Relaxed point defects in BeP2 (C2/c)

Each is one defect in a periodic cell, named by the atoms that it adds and removes. Nearby atoms may have rearranged, and its site needn't be the most stable one. Unless it was free, the lattice is the bulk crystal's, which may come from another functional.

Cr in place of one P atom (Be24CrP47, charge +1, atomic moments summing to 3.2 μB), loosely relaxed in r2SCAN:
72
Lattice="0 10.0401 0 -7.535 0 -7.5187 -7.5261 5.0201 7.5156" pbc="T T T"
P -8.163 5.609 -5.662
P -5.681 3.12 -5.615
P -8.146 10.695 -5.631
P -4.37 1.878 -4.355
Be -6.852 4.457 -4.372
P -9.397 6.899 -4.377
P -6.909 9.387 -4.379
Be -9.403 1.846 -4.327
Be -4.419 6.895 -4.32
P -8.073 3.16 -3.169
Be -10.677 5.623 -3.222
Be -8.153 8.153 -3.189
Be -5.647 10.647 -3.208
P -5.634 5.662 -3.115
P -10.694 10.587 -3.143
P -6.755 1.926 -1.87
P -4.372 4.363 -1.88
P -9.37 4.453 -1.888
P -11.891 6.879 -1.91
P -6.957 6.894 -1.873
P -9.461 9.273 -1.853
P -4.375 9.464 -1.895
P -11.975 11.887 -1.857
P -1.914 1.878 -1.844
Cr -9.041 11.566 -1.636
P -0.603 3.123 -0.596
Be -5.616 3.182 -0.561
P -13.184 5.639 -0.648
P -3.141 5.675 -0.641
Be -10.72 8.121 -0.573
P -5.652 8.168 -0.647
Be -0.64 8.168 -0.579
P -10.642 13.167 -0.611
Be -8.127 5.628 -0.53
Be -13.169 10.629 -0.527
Be -3.117 10.639 -0.542
Be -1.889 4.41 0.546
P -4.38 1.902 0.598
Be -11.946 4.42 0.589
P -6.866 4.384 0.641
Be -14.404 6.878 0.576
P -9.443 6.885 0.59
Be -4.383 6.9 0.567
P -11.912 9.374 0.637
P -1.864 9.393 0.637
P -14.444 11.935 0.592
Be -6.828 9.325 0.656
Be -9.49 12.014 0.792
P -8.148 8.147 1.847
P -5.666 10.659 1.85
P -3.073 3.126 1.877
P -10.658 5.595 1.893
P -5.634 5.693 1.889
P -3.172 8.149 1.886
P -10.679 10.669 1.911
P -13.139 13.164 1.868
P -8.157 13.201 1.935
P -4.385 4.368 3.124
P -9.412 9.38 3.145
Be -4.426 9.389 3.138
Be -9.395 4.425 3.226
Be -6.917 6.887 3.181
P -6.876 11.921 3.175
Be -10.643 8.15 4.348
Be -8.16 10.637 4.321
Be -5.614 13.189 4.335
P -8.143 5.667 4.402
P -5.666 8.143 4.364
P -10.671 13.167 4.361
P -6.9 4.337 5.632
P -6.89 9.45 5.644
P -9.356 11.925 5.614

Cr in place of one P atom (Be24CrP47, charge -1, atomic moments summing to 3.2 μB), loosely relaxed in r2SCAN:
72
Lattice="0 10.0401 0 -7.535 0 -7.5187 -7.5261 5.0201 7.5156" pbc="T T T"
P -5.692 3.151 -5.639
Cr -8.137 5.575 -5.597
P -8.156 10.704 -5.644
Be -9.411 1.874 -4.361
P -4.377 1.885 -4.369
Be -4.422 6.923 -4.366
P -6.91 9.379 -4.409
P -9.506 6.942 -4.263
Be -6.717 4.228 -4.125
P -8.177 3.13 -3.157
Be -10.737 5.648 -3.178
P -5.663 5.705 -3.154
Be -8.166 8.177 -3.18
Be -5.671 10.64 -3.215
P -10.626 10.69 -3.149
P -6.87 1.865 -1.882
P -1.911 1.875 -1.88
P -4.395 4.388 -1.884
P -9.419 4.457 -1.893
P -11.915 6.906 -1.878
P -6.96 6.922 -1.868
P -9.409 9.381 -1.87
P -4.387 9.459 -1.883
P -11.928 11.924 -1.898
Be -5.661 3.15 -0.583
Be -8.147 5.631 -0.557
P -13.216 5.674 -0.624
P -3.118 5.688 -0.61
P -5.629 8.146 -0.608
Be -10.686 8.166 -0.58
Be -0.621 8.172 -0.596
Be -13.115 10.668 -0.601
P -8.172 10.677 -0.608
P -10.644 13.18 -0.617
Be -3.119 10.65 -0.544
Be -2.016 4.274 0.404
Be -11.925 4.439 0.536
Be -6.915 9.422 0.55
P -14.356 11.955 0.501
P -4.416 1.882 0.612
P -6.892 4.382 0.625
Be -14.433 6.898 0.572
P -9.424 6.911 0.597
Be -4.36 6.914 0.586
P -11.897 9.411 0.621
P -1.869 9.385 0.636
Be -9.396 11.922 0.572
P -3.083 3.15 1.849
P -13.118 13.204 1.812
P -10.657 5.607 1.869
P -5.639 5.695 1.869
P -8.116 8.156 1.853
P -3.19 8.18 1.92
P -5.668 10.616 1.883
P -10.664 10.717 1.879
P -8.2 13.182 1.891
P -4.401 4.38 3.113
P -9.417 9.398 3.118
P -6.894 11.93 3.149
Be -9.398 4.408 3.197
Be -6.913 6.9 3.17
Be -4.382 9.454 3.205
Be -10.652 8.175 4.333
Be -8.168 10.649 4.308
Be -5.625 13.187 4.323
P -8.143 5.662 4.36
P -5.661 8.158 4.358
P -10.683 13.169 4.355
P -6.902 4.364 5.619
P -6.886 9.472 5.628
P -9.355 11.935 5.615
P -8.134 8.154 6.897

Cr in place of one P atom (Be24CrP47, charge -3, atomic moments summing to 3.3 μB), loosely relaxed in r2SCAN:
72
Lattice="0 10.0401 0 -7.535 0 -7.5187 -7.5261 5.0201 7.5156" pbc="T T T"
P -5.712 3.158 -5.625
Cr -8.211 5.467 -5.595
P -8.159 10.722 -5.642
Be -9.403 1.887 -4.358
Be -4.434 6.935 -4.37
P -6.908 9.404 -4.398
P -9.476 6.982 -4.273
Be -6.717 4.229 -4.15
P -8.155 3.151 -3.199
Be -10.711 5.673 -3.195
P -5.671 5.704 -3.173
Be -8.166 8.197 -3.17
P -10.623 10.69 -3.15
Be -5.673 10.671 -3.206
P -6.888 1.873 -1.864
P -4.399 4.392 -1.896
P -9.411 4.456 -1.909
P -11.916 6.91 -1.883
P -6.958 6.92 -1.879
P -9.401 9.384 -1.851
P -4.39 9.47 -1.888
P -11.925 11.922 -1.894
P -0.621 3.132 -0.604
Be -5.655 3.151 -0.591
Be -8.144 5.632 -0.565
P -13.217 5.684 -0.618
P -3.125 5.674 -0.621
P -5.629 8.138 -0.606
Be -10.685 8.166 -0.573
Be -0.61 8.166 -0.579
Be -13.135 10.688 -0.571
P -8.168 10.663 -0.572
Be -3.118 10.666 -0.557
P -10.639 13.188 -0.61
Be -2.041 4.236 0.362
Be -11.924 4.446 0.533
P -4.41 1.895 0.613
P -6.889 4.384 0.617
Be -14.435 6.913 0.581
P -9.418 6.904 0.593
Be -4.348 6.911 0.58
P -11.909 9.409 0.621
Be -6.915 9.401 0.561
P -1.873 9.399 0.63
P -14.396 11.934 0.559
Be -9.397 11.917 0.577
P -13.13 13.223 1.81
P -3.051 3.169 1.854
P -10.641 5.584 1.86
P -5.63 5.7 1.867
P -8.121 8.146 1.869
P -3.191 8.194 1.919
P -5.667 10.601 1.882
P -10.672 10.718 1.88
P -8.192 13.171 1.883
P -4.381 4.39 3.117
P -11.902 6.914 3.137
P -9.417 9.398 3.133
Be -9.386 4.379 3.177
Be -6.91 6.888 3.176
Be -4.388 9.455 3.205
P -6.883 11.921 3.155
P -8.138 5.621 4.335
Be -10.658 8.167 4.338
Be -8.166 10.653 4.319
Be -5.612 13.185 4.319
P -5.671 8.164 4.356
P -10.685 13.171 4.35
P -6.894 4.346 5.617
P -9.422 6.878 5.609
P -9.355 11.94 5.623
P -6.894 9.478 5.651

Cr in place of one P atom (Be24CrP47, charge -2, atomic moments summing to 2.8 μB), loosely relaxed in r2SCAN:
72
Lattice="0 10.0401 0 -7.535 0 -7.5187 -7.5261 5.0201 7.5156" pbc="T T T"
P -5.706 3.156 -5.63
P -8.158 10.711 -5.643
Cr -8.164 5.533 -5.549
Be -9.401 1.886 -4.359
Be -4.426 6.924 -4.364
P -6.909 9.389 -4.406
P -9.51 6.961 -4.278
Be -6.72 4.236 -4.148
P -8.151 3.145 -3.187
Be -10.728 5.653 -3.186
P -5.652 5.693 -3.154
Be -8.167 8.182 -3.182
P -10.622 10.694 -3.151
Be -5.678 10.659 -3.212
P -6.888 1.865 -1.873
P -1.905 1.871 -1.887
P -4.392 4.399 -1.886
P -9.409 4.453 -1.908
P -11.915 6.906 -1.88
P -6.955 6.918 -1.882
P -9.407 9.379 -1.863
P -4.39 9.466 -1.889
P -11.931 11.921 -1.896
P -0.621 3.133 -0.614
Be -5.661 3.15 -0.591
Be -8.146 5.632 -0.565
P -13.216 5.675 -0.62
P -3.124 5.678 -0.615
P -5.628 8.143 -0.614
Be -10.684 8.165 -0.576
Be -0.616 8.166 -0.586
Be -13.131 10.671 -0.585
P -8.171 10.658 -0.587
P -10.64 13.181 -0.617
Be -3.121 10.66 -0.55
Be -1.999 4.287 0.409
Be -11.923 4.436 0.534
P -14.388 11.935 0.541
P -4.408 1.898 0.613
P -6.891 4.384 0.619
Be -14.436 6.904 0.573
P -9.419 6.906 0.597
Be -4.356 6.914 0.578
P -11.904 9.405 0.62
Be -6.913 9.407 0.557
P -1.87 9.394 0.627
Be -9.398 11.913 0.574
P -3.06 3.165 1.849
P -13.122 13.206 1.813
P -10.651 5.594 1.867
P -5.635 5.698 1.865
P -8.117 8.15 1.862
P -3.197 8.197 1.913
P -5.665 10.617 1.88
P -10.67 10.714 1.878
P -8.198 13.179 1.886
P -4.392 4.384 3.111
P -11.914 6.915 3.136
P -9.419 9.394 3.125
P -6.891 11.926 3.15
Be -9.39 4.397 3.189
Be -6.91 6.893 3.173
Be -4.386 9.462 3.205
Be -10.663 8.172 4.334
Be -8.168 10.649 4.311
Be -5.618 13.185 4.319
P -8.137 5.646 4.355
P -5.663 8.161 4.356
P -10.682 13.169 4.353
P -6.896 4.353 5.623
P -6.89 9.47 5.635
P -9.356 11.935 5.621

Cr in place of one P atom (Be24CrP47, atomic moments summing to 2.8 μB), loosely relaxed in r2SCAN:
72
Lattice="0 10.0401 0 -7.535 0 -7.5187 -7.5261 5.0201 7.5156" pbc="T T T"
P -5.678 3.145 -5.635
Cr -8.18 5.443 -5.61
P -8.156 10.712 -5.644
Be -4.41 6.921 -4.358
P -6.907 9.397 -4.404
Be -9.427 1.871 -4.349
P -9.439 6.954 -4.349
Be -6.69 4.231 -4.114
P -8.179 3.125 -3.151
Be -10.693 5.652 -3.213
Be -8.154 8.183 -3.186
Be -5.661 10.647 -3.216
P -5.648 5.71 -3.142
P -10.654 10.692 -3.127
P -6.861 1.868 -1.889
P -1.914 1.878 -1.877
P -4.393 4.384 -1.885
P -9.414 4.455 -1.89
P -11.893 6.914 -1.901
P -6.959 6.923 -1.866
P -9.416 9.382 -1.876
P -4.386 9.46 -1.885
P -11.955 11.934 -1.869
Be -5.665 3.16 -0.583
Be -8.145 5.635 -0.554
P -13.188 5.674 -0.64
P -3.133 5.705 -0.626
Be -10.684 8.169 -0.579
P -5.632 8.154 -0.611
Be -0.632 8.17 -0.581
Be -13.152 10.663 -0.562
P -8.17 10.681 -0.624
Be -3.122 10.655 -0.552
P -10.647 13.183 -0.612
Be -2.07 4.242 0.354
Be -11.927 4.429 0.54
Be -6.916 9.426 0.546
P -4.421 1.881 0.598
P -6.892 4.387 0.629
Be -14.416 6.893 0.57
P -9.426 6.911 0.598
Be -4.37 6.921 0.583
P -11.897 9.414 0.624
P -1.87 9.404 0.63
P -14.431 11.928 0.597
Be -9.391 11.926 0.569
P -13.134 13.193 1.836
P -3.106 3.137 1.853
P -10.657 5.604 1.872
P -5.641 5.701 1.87
P -8.117 8.158 1.852
P -3.185 8.191 1.902
P -5.664 10.623 1.878
P -10.659 10.722 1.876
P -8.195 13.184 1.893
P -4.401 4.39 3.116
P -9.412 9.404 3.115
P -6.887 11.936 3.149
Be -9.393 4.412 3.201
P -11.894 6.905 3.15
Be -6.915 6.901 3.174
Be -4.384 9.456 3.207
Be -10.645 8.183 4.329
Be -8.163 10.654 4.303
Be -5.624 13.192 4.327
P -8.138 5.659 4.376
P -5.66 8.161 4.354
P -10.679 13.176 4.355
P -6.896 4.358 5.63
P -6.884 9.472 5.628
P -9.351 11.941 5.609
P -8.122 8.145 6.892

Cr in place of one P atom (Be24CrP47, charge +2, atomic moments summing to 2.5 μB), loosely relaxed in r2SCAN:
72
Lattice="0 10.0401 0 -7.535 0 -7.5187 -7.5261 5.0201 7.5156" pbc="T T T"
P -8.116 5.634 -5.672
P -5.65 3.164 -5.604
Cr -9.161 9.368 -4.548
P -9.409 6.927 -4.44
P -6.868 9.473 -4.445
Be -6.873 4.44 -4.318
Be -4.405 6.907 -4.339
Be -9.573 2.061 -4.233
P -8.146 3.155 -3.163
Be -10.672 5.652 -3.198
Be -5.64 10.653 -3.195
P -5.614 5.664 -3.127
Be -7.954 8.139 -3.081
P -10.699 10.701 -3.131
P -6.845 1.895 -1.918
P -1.92 1.875 -1.858
P -4.377 4.344 -1.889
P -9.4 4.457 -1.889
P -11.889 6.91 -1.896
P -9.419 9.392 -1.893
P -4.375 9.46 -1.884
P -6.898 6.853 -1.81
P -11.987 11.995 -1.846
P -3.132 5.668 -0.664
P -8.143 10.697 -0.663
P -0.625 3.145 -0.617
Be -5.667 3.162 -0.586
P -13.176 5.622 -0.65
Be -10.689 8.158 -0.58
P -5.623 8.17 -0.609
Be -0.669 8.191 -0.59
Be -13.151 10.654 -0.562
Be -3.137 10.659 -0.55
P -10.624 13.182 -0.616
Be -8.147 5.616 -0.529
Be -14.194 7.107 0.392
Be -1.887 4.441 0.538
Be -4.461 6.812 0.509
Be -6.912 9.436 0.54
P -4.418 1.898 0.586
Be -11.915 4.404 0.553
P -6.908 4.356 0.642
P -9.422 6.915 0.596
P -11.887 9.428 0.632
Be -9.383 11.909 0.569
P -14.433 11.969 0.565
P -1.913 9.392 0.671
P -3.106 3.161 1.816
P -3.286 8.092 1.793
P -8.114 8.165 1.842
P -13.148 13.186 1.842
P -10.658 5.606 1.866
P -5.677 5.679 1.865
P -5.648 10.636 1.864
P -10.648 10.728 1.876
P -8.197 13.162 1.904
P -4.389 4.413 3.11
P -11.879 6.902 3.149
P -9.406 9.402 3.115
Be -9.396 4.418 3.198
Be -6.924 6.904 3.171
Be -4.406 9.423 3.184
P -6.872 11.932 3.157
Be -10.632 8.168 4.323
Be -8.162 10.654 4.3
P -10.679 13.186 4.348
Be -5.628 13.22 4.315
P -8.15 5.678 4.38
P -5.664 8.148 4.359
P -6.921 4.357 5.624
P -6.886 9.469 5.629
P -9.363 11.94 5.596
